Relaxed crystal structures

TlTaF6 (R-3), relaxed in r2SCAN:
{"group": "R-3", "cell": {"a": 7.607, "c": 7.787}, "sites": [["Ta", "3a", 0, 0, 0], ["Tl", "3b", 0, 0, 0.5], ["F", "18f", 0.1685, -0.0566, 0.1443]]}

PbHfF6 (R-3), relaxed in r2SCAN:
{"group": "R-3", "cell": {"a": 7.211, "c": 7.293}, "sites": [["Hf", "3a", 0, 0, 0], ["Pb", "3b", 0, 0, 0.5], ["F", "18f", 0.1773, -0.0645, 0.1718]]}

PbSnF6 (R-3), relaxed in HSE06:
{"group": "R-3", "cell": {"a": 7.319, "c": 7.284}, "sites": [["Sn", "3a", 0, 0, 0], ["Pb", "3b", 0, 0, 0.5], ["F", "18f", 0.16, -0.0785, 0.1684]]}

PbPtF6 (R-3), relaxed in r2SCAN:
{"group": "R-3", "cell": {"a": 7.184, "c": 7.051}, "sites": [["Pt", "3a", 0, 0, 0], ["Pb", "3b", 0, 0, 0.5], ["F", "18f", 0.1696, -0.0637, 0.1753]]}

BiGaF6 (R-3), relaxed in r2SCAN:
{"group": "R-3", "cell": {"a": 6.821, "c": 6.693}, "sites": [["Ga", "3a", 0, 0, 0], ["Bi", "3b", 0, 0, 0.5], ["F", "18f", 0.1711, -0.0679, 0.1786]]}

LaBiF6 (P-6m2), relaxed in r2SCAN:
{"group": "P-6m2", "cell": {"a": 4.121, "c": 7.247}, "sites": [["La", "1c", "1/3", "2/3", 0], ["Bi", "1f", "2/3", "1/3", 0.5], ["F", "1a", 0, 0, 0], ["F", "1b", 0, 0, 0.5], ["F", "2h", "1/3", "2/3", 0.3319], ["F", "2i", "2/3", "1/3", 0.174]]}

PbGeF6 (P-1), relaxed in r2SCAN:
{"group": "P-1", "cell": {"a": 4.734, "b": 4.751, "c": 9.418, "alpha": 98.24, "beta": 97.94, "gamma": 99.28}, "sites": [["Pb", "2i", 0.4708, 0.5311, 0.2501], ["Ge", "1a", 0, 0, 0], ["Ge", "1b", 0, 0, 0.5], ["F", "2i", 0.3113, 0.2337, 0.9635], ["F", "2i", 0.3038, 0.2401, 0.4608], ["F", "2i", 0.9377, 0.3076, 0.1194], ["F", "2i", 0.9202, 0.3056, 0.6152], ["F", "2i", 0.2315, 0.9221, 0.1532], ["F", "2i", 0.2397, 0.9431, 0.6547]]}
